Relaxed structures from a DFT study of interstitial N at the Σ3 (112)[1-10] symmetric tilt grain boundary in CsCl-type RuAl

They can include metastable forms and reference structures, such as a clean host or a free molecule. Learned potentials proposed many of the starting structures, and made any amorphous part.

A periodic cell (Al88NRu88), relaxed in r2SCAN with the first 24 atoms held:
177
Lattice="8.4373 5.1668 0 -8.4373 5.1668 0 0 0 27.0687" pbc="T T T"
Al 1.055 0.953 0
Ru -3.164 3.517 0
Ru 1.055 3.517 0
Ru 5.273 3.517 0
Al -3.164 6.119 0
Al 1.055 6.119 0
Al 5.273 6.119 0
Ru 1.055 8.684 0
Ru -5.273 5.135 1.256
Ru -1.054 5.135 1.256
Ru 3.164 5.135 1.256
Ru 7.382 5.135 1.256
Al -1.054 2.572 1.362
Al 3.164 2.572 1.362
Al -1.055 7.739 1.362
Al 3.164 7.739 1.362
Al -1.054 2.572 25.707
Al 3.164 2.572 25.707
Al -1.055 7.739 25.707
Al 3.164 7.739 25.707
Ru -5.273 5.135 25.813
Ru -1.054 5.135 25.813
Ru 3.164 5.135 25.813
Ru 7.382 5.135 25.813
Ru 1.053 1.679 2.451
Al -3.165 4.267 2.512
Al 1.053 4.267 2.513
Al 5.271 4.267 2.511
Ru -3.166 6.845 2.452
Ru 1.053 6.845 2.451
Ru 5.272 6.846 2.452
Al 1.053 9.434 2.51
Al -1.058 0.876 3.738
Ru -5.276 3.453 3.73
Ru -1.056 3.454 3.732
Ru 3.163 3.454 3.733
Al -5.275 6.043 3.738
Al -1.056 6.043 3.74
Al 3.161 6.043 3.739
Ru -1.057 8.62 3.729
Al -3.168 2.571 4.912
Al 1.053 2.57 4.909
Ru -7.384 5.161 4.917
Ru -3.164 5.162 4.921
Ru 1.054 5.161 4.923
Ru 5.271 5.162 4.92
Al -3.164 7.737 4.912
Al 1.053 7.736 4.908
Ru -1.058 1.741 6.156
Al -5.274 4.323 6.152
Al -1.057 4.325 6.161
Al 3.164 4.325 6.162
Ru -5.274 6.908 6.156
Ru -1.054 6.905 6.16
Ru 3.16 6.905 6.16
Al -1.056 9.49 6.152
Al 1.054 0.846 7.337
Ru 1.054 3.432 7.349
Al -3.163 6.017 7.348
Al 5.27 6.017 7.348
Ru 1.054 8.595 7.344
Ru -3.167 3.434 7.354
Ru 5.276 3.434 7.353
Al 1.054 6.012 7.359
Al -1.059 2.603 8.596
Al 3.169 2.604 8.596
Ru -5.273 5.177 8.572
Ru -1.062 5.174 8.593
Ru 3.17 5.175 8.593
Ru 7.381 5.177 8.572
Al -1.049 7.767 8.602
Al 3.158 7.767 8.602
Al 1.055 9.464 9.742
Ru 1.055 1.721 9.759
Al -3.176 4.302 9.774
Al 1.055 4.316 9.76
Al 5.286 4.302 9.774
Ru -3.157 6.892 9.778
Ru 1.055 6.885 9.788
Ru 5.266 6.892 9.778
Al -1.073 0.909 10.961
Al -5.252 6.076 10.963
Al -1.059 6.07 11.012
Al 3.171 6.071 11.013
Ru -5.282 3.493 11.063
Ru -1.079 3.494 11.066
Ru 3.189 3.495 11.065
Ru -1.046 8.659 11.063
Al 1.056 2.727 12.014
Al -3.169 2.585 12.166
Ru -7.382 5.192 12.196
Al -3.159 7.752 12.166
Al 1.054 7.757 12.178
Ru -3.186 5.198 12.267
Ru 1.055 5.213 12.273
Ru 5.298 5.199 12.268
N 1.054 1.503 13.533
Ru -1.019 1.603 13.533
Al -5.275 4.175 13.533
Al -1.082 4.239 13.534
Al 3.191 4.239 13.533
Ru -5.311 6.772 13.534
Ru -1.061 6.818 13.534
Ru 3.168 6.819 13.534
Al -1.052 9.34 13.533
Ru -3.188 5.199 14.8
Ru 1.054 5.214 14.795
Ru 5.296 5.199 14.8
Al -3.169 2.586 14.9
Ru -7.383 5.194 14.872
Al -3.159 7.753 14.9
Al 1.055 7.758 14.888
Al 1.056 2.728 15.051
Ru -5.282 3.495 16.003
Ru -1.078 3.496 16.001
Ru 3.189 3.497 16.001
Ru -1.045 8.661 16.002
Al -1.075 0.91 16.105
Al -5.253 6.077 16.105
Al -1.06 6.071 16.055
Al 3.17 6.072 16.055
Ru 1.055 1.722 17.308
Al -3.175 4.304 17.293
Al 1.056 4.317 17.307
Al 5.287 4.304 17.294
Ru -3.157 6.893 17.288
Ru 1.055 6.887 17.278
Ru 5.265 6.893 17.288
Al 1.055 9.465 17.325
Al -1.06 2.604 18.471
Al 3.168 2.605 18.472
Ru -5.272 5.179 18.495
Ru -1.06 5.176 18.474
Ru 3.171 5.176 18.474
Ru 7.382 5.178 18.495
Al -1.049 7.768 18.465
Al 3.157 7.768 18.466
Al 1.055 0.847 19.731
Ru -3.169 3.435 19.713
Ru 1.053 3.433 19.718
Ru 5.276 3.435 19.714
Al -3.161 6.018 19.719
Al 1.055 6.013 19.708
Al 5.271 6.018 19.719
Ru 1.053 8.596 19.723
Ru -1.057 1.741 20.913
Al -5.275 4.324 20.916
Al -1.058 4.326 20.907
Al 3.163 4.325 20.906
Ru -5.272 6.908 20.913
Ru -1.052 6.905 20.908
Ru 3.161 6.905 20.909
Al -1.057 9.49 20.917
Ru -3.165 5.162 22.147
Ru 1.053 5.161 22.145
Ru 5.27 5.161 22.148
Al -3.167 2.571 22.156
Al 1.054 2.57 22.159
Ru -7.385 5.161 22.152
Al -3.162 7.737 22.156
Al 1.053 7.736 22.16
Al -1.059 0.876 23.33
Ru -5.275 3.453 23.339
Ru -1.056 3.453 23.336
Ru 3.163 3.453 23.336
Al -5.275 6.042 23.33
Al -1.057 6.042 23.328
Al 3.16 6.042 23.329
Ru -1.056 8.62 23.34
Ru 1.053 1.678 24.618
Al -3.165 4.266 24.556
Al 1.054 4.267 24.555
Al 5.272 4.267 24.557
Ru -3.166 6.845 24.617
Ru 1.053 6.845 24.618
Ru 5.271 6.845 24.618
Al 1.054 9.433 24.558

A periodic cell (Al88NRu88), relaxed in r2SCAN with the first 24 atoms held:
177
Lattice="8.4373 5.1668 0 -8.4373 5.1668 0 0 0 27.0687" pbc="T T T"
Al 1.055 0.953 0
Ru -3.164 3.517 0
Ru 1.055 3.517 0
Ru 5.273 3.517 0
Al -3.164 6.119 0
Al 1.055 6.119 0
Al 5.273 6.119 0
Ru 1.055 8.684 0
Ru -5.273 5.135 1.256
Ru -1.054 5.135 1.256
Ru 3.164 5.135 1.256
Ru 7.382 5.135 1.256
Al -1.054 2.572 1.362
Al 3.164 2.572 1.362
Al -1.055 7.739 1.362
Al 3.164 7.739 1.362
Al -1.054 2.572 25.707
Al 3.164 2.572 25.707
Al -1.055 7.739 25.707
Al 3.164 7.739 25.707
Ru -5.273 5.135 25.813
Ru -1.054 5.135 25.813
Ru 3.164 5.135 25.813
Ru 7.382 5.135 25.813
Ru 1.053 1.686 2.452
Al -3.165 4.274 2.51
Al 1.054 4.274 2.513
Al 5.272 4.274 2.513
Ru -3.165 6.853 2.452
Ru 1.053 6.851 2.451
Ru 5.272 6.852 2.451
Al 1.052 9.44 2.51
Al -1.059 0.886 3.739
Ru -5.275 3.461 3.724
Ru -1.057 3.463 3.73
Ru 3.163 3.463 3.733
Al -5.276 6.051 3.734
Al -1.055 6.052 3.739
Al 3.162 6.051 3.738
Ru -1.056 8.63 3.731
Al -3.167 2.584 4.91
Al 1.051 2.586 4.912
Ru -7.386 5.176 4.915
Ru -3.163 5.176 4.915
Ru 1.055 5.175 4.925
Ru 5.271 5.175 4.924
Al -3.163 7.752 4.913
Al 1.055 7.751 4.909
Al -5.274 4.336 6.134
Ru -5.275 6.922 6.147
Ru -1.06 1.759 6.158
Al -1.057 4.344 6.156
Al 3.163 4.339 6.167
Ru -1.051 6.925 6.158
Ru 3.163 6.917 6.155
Al -1.053 9.511 6.156
Al 1.051 0.874 7.339
Ru -3.169 3.458 7.345
Al -3.161 6.041 7.34
Ru 1.06 8.624 7.345
Ru 1.044 3.459 7.355
Ru 5.284 3.46 7.354
Al 1.059 6.041 7.362
Al 5.269 6.042 7.361
Ru -5.274 5.19 8.55
Al -1.081 2.635 8.598
Al 3.165 2.646 8.563
Ru -1.052 5.209 8.586
Ru 3.164 5.202 8.598
Ru 7.379 5.21 8.586
Al -1.027 7.801 8.598
Al 3.165 7.788 8.585
Al -3.16 4.335 9.75
Al 1.051 9.502 9.748
Ru 1.024 1.768 9.763
Al 1.046 4.336 9.782
Al 5.284 4.336 9.782
Ru -3.132 6.935 9.763
Ru 1.077 6.921 9.802
Ru 5.253 6.922 9.802
Al -5.272 6.253 10.775
Al -1.061 0.934 11.002
Al -1.046 6.101 11.002
Al 3.165 6.086 11.033
Ru -5.274 3.486 11.065
Ru -1.074 3.526 11.073
Ru 3.165 3.541 11.074
Ru -1.034 8.693 11.074
Al -3.149 2.583 12.2
Al 1.036 2.634 12.151
Ru -7.367 5.215 12.237
Ru -3.18 5.217 12.237
Al 1.039 7.749 12.201
Al -3.145 7.802 12.151
N -5.273 5.179 12.281
Ru 1.046 5.211 12.289
Ru 5.282 5.212 12.288
Ru -1.026 1.627 13.53
Al -1.084 4.203 13.543
Al 3.163 4.213 13.548
Ru -1.086 6.793 13.53
Al -1.028 9.37 13.545
Ru -5.274 6.822 13.568
Ru 3.163 6.799 13.562
Al -5.273 4.095 13.783
Ru -7.398 5.169 14.845
Ru -3.15 5.169 14.845
Ru 1.041 5.177 14.803
Ru 5.283 5.178 14.804
Al -3.156 2.569 14.924
Al 1.07 2.567 14.899
Al -3.178 7.734 14.899
Al 1.047 7.735 14.925
Ru -1.037 3.459 16.001
Ru 3.165 3.464 16.001
Ru -1.072 8.626 16.001
Al -1.056 0.879 16.063
Ru -5.273 3.424 16.1
Al -5.273 6.027 16.061
Al -1.055 6.046 16.063
Al 3.163 6.024 16.067
Ru 1.06 1.694 17.285
Al -3.148 4.272 17.293
Al 1.061 4.268 17.293
Al 5.27 4.268 17.294
Ru -3.17 6.86 17.285
Ru 1.051 6.853 17.296
Ru 5.275 6.854 17.295
Al 1.04 9.439 17.293
Al -1.051 2.577 18.465
Al 3.163 2.577 18.468
Ru 3.164 5.149 18.484
Ru -5.274 5.151 18.485
Ru -1.05 5.154 18.48
Ru 7.379 5.154 18.48
Al -1.061 7.745 18.466
Al 3.162 7.729 18.508
Al 1.053 0.83 19.715
Ru -3.161 3.415 19.715
Ru 1.054 3.414 19.714
Ru 5.27 3.413 19.715
Al -3.162 5.997 19.714
Al 1.056 5.996 19.723
Al 5.272 5.996 19.723
Ru 1.048 8.582 19.715
Ru -1.055 1.723 20.91
Al -5.276 4.304 20.911
Al -1.055 4.308 20.909
Al 3.162 4.306 20.912
Ru -5.274 6.888 20.909
Ru -1.056 6.89 20.91
Ru 3.163 6.885 20.924
Al -1.059 9.475 20.91
Ru -7.385 5.148 22.145
Ru -3.166 5.149 22.145
Ru 1.052 5.148 22.149
Ru 5.271 5.148 22.15
Al -3.163 2.558 22.156
Al 1.054 2.557 22.156
Al -3.165 7.724 22.157
Al 1.052 7.725 22.157
Al -1.057 0.866 23.329
Ru -5.275 3.443 23.338
Ru -1.055 3.444 23.337
Ru 3.163 3.443 23.337
Al -5.276 6.032 23.329
Al -1.058 6.033 23.329
Al 3.161 6.03 23.336
Ru -1.056 8.611 23.337
Ru 1.053 1.672 24.617
Al -3.164 4.261 24.556
Al 1.054 4.261 24.557
Al 5.272 4.26 24.557
Ru -3.166 6.838 24.617
Ru 1.052 6.84 24.618
Ru 5.272 6.84 24.618
Al 1.054 9.428 24.556

A periodic cell (Al88NRu88), relaxed in r2SCAN with the first 24 atoms held:
177
Lattice="8.4373 5.1668 0 -8.4373 5.1668 0 0 0 27.0687" pbc="T T T"
Al 1.055 0.953 0
Ru -3.164 3.517 0
Ru 1.055 3.517 0
Ru 5.273 3.517 0
Al -3.164 6.119 0
Al 1.055 6.119 0
Al 5.273 6.119 0
Ru 1.055 8.684 0
Ru -5.273 5.135 1.256
Ru -1.054 5.135 1.256
Ru 3.164 5.135 1.256
Ru 7.382 5.135 1.256
Al -1.054 2.572 1.362
Al 3.164 2.572 1.362
Al -1.055 7.739 1.362
Al 3.164 7.739 1.362
Al -1.054 2.572 25.707
Al 3.164 2.572 25.707
Al -1.055 7.739 25.707
Al 3.164 7.739 25.707
Ru -5.273 5.135 25.813
Ru -1.054 5.135 25.813
Ru 3.164 5.135 25.813
Ru 7.382 5.135 25.813
Ru 1.05 1.678 2.447
Al -3.171 4.268 2.513
Al 1.051 4.267 2.511
Al 5.272 4.268 2.516
Ru -3.168 6.848 2.455
Ru 1.052 6.845 2.455
Ru 5.268 6.846 2.454
Al 1.053 9.431 2.514
Al -1.063 0.874 3.736
Ru -5.278 3.449 3.74
Ru -1.065 3.454 3.727
Ru 3.161 3.455 3.731
Al -5.283 6.04 3.736
Al -1.064 6.043 3.74
Ru -1.058 8.62 3.738
Al 3.16 6.045 3.752
Al -3.176 2.569 4.921
Al 1.044 2.563 4.889
Ru -7.392 5.154 4.924
Ru -3.177 5.164 4.923
Ru 1.047 5.16 4.919
Ru 5.27 5.163 4.929
Al -3.173 7.744 4.926
Al 1.053 7.734 4.925
Ru -1.059 1.733 6.149
Al -1.07 4.324 6.147
Al -5.287 4.319 6.168
Al 3.156 4.322 6.16
Ru -5.29 6.903 6.151
Ru -1.069 6.91 6.16
Ru 3.159 6.892 6.193
Al -1.06 9.486 6.176
Ru 1.044 3.419 7.314
Al 1.025 6.005 7.341
Al 1.049 0.834 7.352
Ru -3.169 3.449 7.357
Ru 5.248 3.463 7.378
Al -3.19 6.042 7.35
Al 5.281 6.031 7.368
Ru 1.051 8.583 7.385
Al -1.071 2.587 8.573
Al 3.143 2.583 8.583
Ru -5.277 5.185 8.601
Ru -1.099 5.194 8.571
Ru 3.152 5.178 8.62
Ru 7.388 5.178 8.603
Al -1.071 7.773 8.605
Al 3.192 7.8 8.62
Al 0.835 4.138 9.658
Ru 1.05 1.696 9.793
Al -3.164 4.328 9.789
Al 5.313 4.328 9.81
Ru -3.185 6.92 9.799
Ru 1.06 6.907 9.799
Ru 5.307 6.919 9.796
Al 1.07 9.468 9.8
N 2.101 5.199 10.435
Al -1.041 0.902 11.025
Al -5.273 6.097 11.019
Al -1.091 6.076 10.995
Ru -5.248 3.546 11.095
Ru -1.075 3.493 11.09
Ru 3.181 3.498 11.083
Ru -1.024 8.654 11.074
Al 3.393 6.26 11.167
Al -3.131 2.641 12.223
Al 1.043 2.609 12.181
Al -3.137 7.793 12.181
Al 1.085 7.829 12.209
Ru -7.37 5.23 12.291
Ru -3.154 5.231 12.291
Ru 5.329 5.214 12.308
Ru 1.048 5.259 12.253
Al -1.029 4.227 13.54
Ru -1.015 6.816 13.527
Ru -5.258 6.858 13.527
Al -1.027 9.387 13.549
Ru -1.038 1.659 13.552
Al -5.26 4.259 13.562
Al 3.186 4.259 13.552
Ru 3.183 6.86 13.586
Ru -7.365 5.205 14.815
Ru -3.145 5.207 14.806
Ru 1.067 5.194 14.793
Ru 5.292 5.199 14.833
Al -3.147 2.599 14.925
Al 1.076 2.597 14.91
Al -3.144 7.765 14.902
Al 1.075 7.763 14.92
Ru -5.257 3.505 16.013
Ru -1.037 3.497 16.001
Ru 3.188 3.495 16.001
Ru -1.036 8.658 15.999
Al -1.038 0.908 16.067
Al -5.255 6.08 16.054
Al -1.03 6.073 16.051
Al 3.175 6.072 16.072
Ru 1.072 1.722 17.284
Al -3.146 4.298 17.293
Al 1.074 4.3 17.285
Al 5.292 4.294 17.3
Ru -3.146 6.884 17.28
Ru 1.068 6.886 17.287
Ru 5.288 6.887 17.291
Al 1.068 9.464 17.296
Al -1.041 2.604 18.465
Al 3.179 2.604 18.463
Ru -5.259 5.182 18.475
Ru -1.04 5.179 18.472
Ru 3.178 5.178 18.479
Ru 7.396 5.18 18.477
Al -1.043 7.77 18.465
Al 3.174 7.771 18.469
Al 1.066 0.851 19.714
Ru -3.154 3.434 19.712
Ru 1.066 3.435 19.708
Ru 5.284 3.432 19.713
Al -3.151 6.016 19.713
Al 1.066 6.017 19.715
Al 5.284 6.015 19.718
Ru 1.064 8.602 19.714
Ru -1.046 1.74 20.908
Al -5.266 4.325 20.905
Al -1.046 4.325 20.904
Al 3.171 4.324 20.907
Ru -5.264 6.907 20.907
Ru -1.046 6.907 20.907
Ru 3.172 6.907 20.909
Al -1.048 9.492 20.907
Ru -7.378 5.162 22.144
Ru -3.159 5.161 22.144
Ru 1.059 5.161 22.144
Ru 5.278 5.161 22.146
Al -3.158 2.57 22.154
Al 1.061 2.571 22.152
Al -3.157 7.737 22.155
Al 1.061 7.737 22.155
Al -1.053 0.876 23.328
Ru -5.269 3.453 23.335
Ru -1.051 3.453 23.335
Ru 3.168 3.453 23.335
Al -5.271 6.042 23.328
Al -1.052 6.043 23.328
Al 3.166 6.042 23.328
Ru -1.05 8.62 23.336
Ru 1.056 1.678 24.616
Al -3.163 4.267 24.555
Al 1.056 4.267 24.555
Al 5.275 4.267 24.555
Ru -3.163 6.845 24.616
Ru 1.055 6.845 24.617
Ru 5.274 6.845 24.616
Al 1.056 9.434 24.555

A periodic cell (Al88NRu88), relaxed in r2SCAN with the first 24 atoms held:
177
Lattice="8.4373 5.1668 0 -8.4373 5.1668 0 0 0 27.0687" pbc="T T T"
Al 1.055 0.953 0
Ru -3.164 3.517 0
Ru 1.055 3.517 0
Ru 5.273 3.517 0
Al -3.164 6.119 0
Al 1.055 6.119 0
Al 5.273 6.119 0
Ru 1.055 8.684 0
Ru -5.273 5.135 1.256
Ru -1.054 5.135 1.256
Ru 3.164 5.135 1.256
Ru 7.382 5.135 1.256
Al -1.054 2.572 1.362
Al 3.164 2.572 1.362
Al -1.055 7.739 1.362
Al 3.164 7.739 1.362
Al -1.054 2.572 25.707
Al 3.164 2.572 25.707
Al -1.055 7.739 25.707
Al 3.164 7.739 25.707
Ru -5.273 5.135 25.813
Ru -1.054 5.135 25.813
Ru 3.164 5.135 25.813
Ru 7.382 5.135 25.813
Ru 1.049 1.682 2.449
Ru -3.163 6.849 2.448
Al -3.167 4.269 2.51
Al 1.051 4.271 2.513
Al 5.274 4.271 2.514
Ru 1.054 6.848 2.455
Ru 5.27 6.848 2.455
Al 1.055 9.435 2.511
Al -1.056 0.88 3.74
Ru -5.274 3.451 3.735
Ru -1.06 3.458 3.733
Ru 3.162 3.457 3.722
Al -5.276 6.038 3.712
Al -1.058 6.048 3.738
Al 3.162 6.044 3.746
Ru -1.051 8.624 3.732
Al -3.167 2.577 4.927
Al 1.049 2.578 4.903
Ru -7.379 5.166 4.915
Ru -3.17 5.166 4.916
Ru 1.045 5.169 4.925
Ru 5.28 5.169 4.925
Al -3.161 7.745 4.903
Al 1.056 7.745 4.927
Al 3.163 4.345 6.132
Ru -5.275 6.895 6.11
Ru -1.056 1.75 6.16
Al -5.274 4.326 6.16
Al -1.082 4.338 6.161
Ru -1.055 6.916 6.16
Ru 3.163 6.91 6.168
Al -1.029 9.504 6.161
Al 1.054 0.867 7.33
Ru 1.016 3.457 7.338
Ru 5.311 3.457 7.338
Al -3.164 6.034 7.331
Ru -3.181 3.449 7.38
Al 1.039 6.032 7.361
Al 5.289 6.031 7.361
Ru 1.072 8.616 7.381
Al 3.164 2.765 8.338
Al -1.058 2.599 8.61
Ru -5.275 5.165 8.61
Ru -1.086 5.185 8.61
Ru 3.164 5.205 8.591
Ru 7.413 5.185 8.611
Al -1.051 7.767 8.61
Al 3.164 7.766 8.625
Ru 1.07 1.699 9.811
Al -3.155 4.248 9.828
Al 1.038 4.301 9.761
Al 5.291 4.302 9.761
N -5.274 6.88 9.835
Ru -3.181 6.868 9.812
Ru 1.053 6.86 9.803
Ru 5.276 6.862 9.802
Al 1.046 9.413 9.829
Al -1.062 0.858 11.039
Al -1.048 6.025 11.038
Al 3.164 6.006 11.024
Ru -5.272 3.394 11.104
Ru -1.031 3.442 11.085
Ru 3.166 3.437 11.082
Ru -1.077 8.608 11.084
Al -5.273 5.82 11.322
Al -3.148 2.532 12.189
Al 1.042 2.534 12.233
Al -3.152 7.7 12.234
Al 1.038 7.699 12.189
Ru -7.432 5.13 12.315
Ru -3.117 5.129 12.316
Ru 1.072 5.135 12.271
Ru 5.252 5.135 12.272
Ru -1.065 1.618 13.56
Al -5.277 4.181 13.566
Al -1.028 4.182 13.565
Al 3.161 4.189 13.554
Ru -5.276 6.803 13.609
Ru -1.05 6.784 13.56
Ru 3.161 6.789 13.559
Al -1.087 9.349 13.564
Ru -7.391 5.189 14.832
Ru -3.162 5.189 14.831
Ru 1.063 5.193 14.809
Ru 5.259 5.193 14.809
Al -3.164 2.59 14.912
Al 1.053 2.59 14.931
Al -3.163 7.758 14.931
Al 1.055 7.757 14.912
Ru -5.273 3.476 16.01
Ru -1.057 3.471 16.015
Ru 3.164 3.483 16.022
Ru -1.052 8.638 16.014
Al -1.063 0.883 16.074
Al -1.049 6.05 16.074
Al -5.275 6.053 16.098
Al 3.162 6.059 16.077
Ru 1.048 1.706 17.298
Al -3.163 4.283 17.303
Al 1.054 4.287 17.294
Al 5.277 4.287 17.294
Ru -3.16 6.872 17.297
Ru 1.055 6.874 17.291
Ru 5.271 6.874 17.291
Al 1.056 9.449 17.303
Al -1.059 2.589 18.475
Al 3.162 2.587 18.474
Ru -5.273 5.162 18.49
Ru -1.054 5.165 18.484
Ru 3.164 5.164 18.484
Ru 7.382 5.165 18.484
Al -1.054 7.756 18.475
Al 3.162 7.754 18.474
Al 1.054 0.838 19.722
Ru -3.166 3.422 19.72
Ru 1.052 3.423 19.717
Ru 5.271 3.423 19.716
Al -3.164 6.004 19.723
Al 1.055 6.005 19.719
Al 5.274 6.005 19.719
Ru 1.053 8.589 19.72
Ru -1.055 1.73 20.913
Al -5.276 4.313 20.915
Al -1.057 4.315 20.911
Al 3.162 4.314 20.911
Ru -5.274 6.896 20.914
Ru -1.055 6.896 20.913
Ru 3.164 6.896 20.913
Al -1.057 9.481 20.911
Ru -7.385 5.154 22.15
Ru -3.166 5.154 22.15
Ru 1.052 5.154 22.148
Ru 5.271 5.154 22.148
Al -3.164 2.563 22.159
Al 1.054 2.563 22.157
Al -3.164 7.73 22.157
Al 1.054 7.729 22.159
Al -1.058 0.87 23.331
Ru -5.274 3.448 23.339
Ru -1.055 3.448 23.338
Ru 3.163 3.448 23.338
Al -5.277 6.037 23.332
Al -1.057 6.037 23.331
Al 3.161 6.037 23.331
Ru -1.055 8.615 23.338
Ru 1.053 1.675 24.618
Al -3.165 4.263 24.558
Al 1.054 4.263 24.557
Al 5.273 4.263 24.557
Ru -3.166 6.842 24.618
Ru 1.053 6.842 24.618
Ru 5.271 6.841 24.618
Al 1.054 9.43 24.558

A periodic cell (Al88NRu88), relaxed in r2SCAN with the first 24 atoms held:
177
Lattice="8.4373 5.1668 0 -8.4373 5.1668 0 0 0 27.0687" pbc="T T T"
Al 1.055 0.953 0
Ru -3.164 3.517 0
Ru 1.055 3.517 0
Ru 5.273 3.517 0
Al -3.164 6.119 0
Al 1.055 6.119 0
Al 5.273 6.119 0
Ru 1.055 8.684 0
Ru -5.273 5.135 1.256
Ru -1.054 5.135 1.256
Ru 3.164 5.135 1.256
Ru 7.382 5.135 1.256
Al -1.054 2.572 1.362
Al 3.164 2.572 1.362
Al -1.055 7.739 1.362
Al 3.164 7.739 1.362
Al -1.054 2.572 25.707
Al 3.164 2.572 25.707
Al -1.055 7.739 25.707
Al 3.164 7.739 25.707
Ru -5.273 5.135 25.813
Ru -1.054 5.135 25.813
Ru 3.164 5.135 25.813
Ru 7.382 5.135 25.813
Ru 1.052 1.679 2.447
Al -3.167 4.27 2.512
Al 1.053 4.269 2.509
Al 5.274 4.27 2.512
Ru -3.166 6.848 2.452
Ru 1.053 6.848 2.452
Ru 5.271 6.848 2.453
Al 1.053 9.435 2.514
Al -1.056 0.878 3.737
Ru -5.275 3.457 3.736
Ru -1.059 3.457 3.726
Ru 3.164 3.457 3.726
Al -5.278 6.045 3.737
Al -1.059 6.046 3.739
Al 3.163 6.046 3.74
Ru -1.055 8.623 3.736
Al -3.161 2.576 4.914
Al 1.053 2.569 4.887
Ru -7.384 5.161 4.927
Ru -3.171 5.167 4.921
Ru 1.052 5.164 4.914
Ru 5.277 5.166 4.922
Al -3.169 7.744 4.913
Al 1.054 7.739 4.916
Al -1.063 4.33 6.148
Al 3.17 4.331 6.148
Ru -1.048 1.744 6.152
Al -5.277 4.333 6.174
Ru -5.281 6.911 6.152
Ru -1.065 6.914 6.157
Ru 3.172 6.914 6.157
Al -1.054 9.499 6.174
Ru 1.053 3.428 7.312
Al 1.055 6.04 7.32
Al 1.055 0.857 7.366
Ru -3.169 3.449 7.357
Ru 5.276 3.448 7.357
Al -3.189 6.032 7.351
Al 5.298 6.032 7.351
Ru 1.054 8.608 7.358
Al -1.06 2.615 8.575
Al 3.167 2.615 8.576
Ru -5.292 5.196 8.617
Ru -1.092 5.195 8.572
Ru 3.2 5.195 8.572
Ru 7.401 5.196 8.617
Al -1.069 7.781 8.604
Al 3.178 7.781 8.604
Al 1.055 4.459 9.525
Ru 1.053 1.754 9.837
Al -3.172 4.297 9.784
Al 5.282 4.297 9.784
Ru -3.19 6.892 9.799
Ru 1.054 6.915 9.771
Ru 5.298 6.893 9.799
Al 1.055 9.469 9.774
Al -1.071 6.075 10.986
Al 3.18 6.077 10.985
Al -1.075 0.848 11.062
Ru -5.276 3.464 11.08
Ru -1.068 3.469 11.095
N 1.054 3.47 11.083
Ru 3.176 3.471 11.095
Al -5.254 6.017 11.062
Ru -1.053 8.629 11.08
Al -3.176 2.544 12.192
Ru 1.054 5.142 12.247
Al -3.156 7.711 12.192
Al 1.053 7.684 12.159
Ru -7.384 5.062 12.262
Ru -3.135 5.146 12.277
Ru 5.241 5.146 12.276
Al 1.052 2.284 12.481
Al -5.255 4.186 13.546
Ru -1.028 6.769 13.534
Ru 3.13 6.77 13.534
Al -1.078 9.353 13.546
Ru -1.095 1.621 13.58
Al -1.066 4.18 13.595
Al 3.171 4.179 13.596
Ru -5.239 6.788 13.581
Ru -7.385 5.205 14.792
Ru -3.159 5.184 14.816
Ru 1.052 5.191 14.804
Ru 5.262 5.184 14.816
Al -3.177 2.583 14.918
Al -3.153 7.75 14.917
Al 1.054 7.766 14.896
Al 1.054 2.605 15.015
Ru -5.275 3.469 15.998
Ru -1.071 3.47 16.037
Ru 3.179 3.47 16.037
Ru -1.053 8.636 15.998
Al -1.054 0.879 16.082
Al -5.278 6.046 16.083
Al -1.051 6.05 16.067
Al 3.157 6.05 16.066
Ru 1.053 1.696 17.32
Al -3.174 4.281 17.3
Al 1.055 4.287 17.297
Al 5.284 4.281 17.299
Ru -3.161 6.866 17.29
Ru 1.053 6.871 17.281
Ru 5.267 6.867 17.291
Al 1.055 9.449 17.277
Al -1.063 2.584 18.483
Al 3.169 2.584 18.483
Ru -5.278 5.159 18.485
Ru -1.056 5.162 18.484
Ru 3.165 5.162 18.483
Ru 7.386 5.159 18.484
Al -1.054 7.753 18.465
Al 3.159 7.753 18.466
Al 1.054 0.833 19.734
Ru -3.17 3.42 19.719
Ru 1.052 3.422 19.718
Ru 5.275 3.42 19.718
Al -3.167 6.002 19.719
Al 1.054 6.004 19.714
Al 5.275 6.002 19.719
Ru 1.052 8.587 19.71
Ru -1.057 1.728 20.917
Al -5.278 4.312 20.912
Al -1.058 4.312 20.911
Al 3.162 4.312 20.911
Ru -5.273 6.894 20.917
Ru -1.055 6.895 20.91
Ru 3.163 6.895 20.91
Al -1.055 9.479 20.912
Ru -3.167 5.152 22.148
Ru 1.052 5.154 22.146
Ru 5.271 5.152 22.148
Al -3.166 2.561 22.159
Al 1.054 2.562 22.158
Ru -7.385 5.152 22.153
Al -3.164 7.728 22.158
Al 1.054 7.729 22.154
Al -1.059 0.869 23.332
Ru -5.275 3.447 23.338
Ru -1.056 3.447 23.338
Ru 3.163 3.447 23.338
Al -5.276 6.036 23.332
Al -1.058 6.036 23.329
Al 3.161 6.036 23.329
Ru -1.055 8.613 23.338
Ru 1.053 1.675 24.618
Al -3.165 4.263 24.557
Al 1.054 4.263 24.556
Al 5.273 4.263 24.557
Ru -3.165 6.841 24.618
Ru 1.053 6.841 24.617
Ru 5.271 6.841 24.618
Al 1.054 9.429 24.559
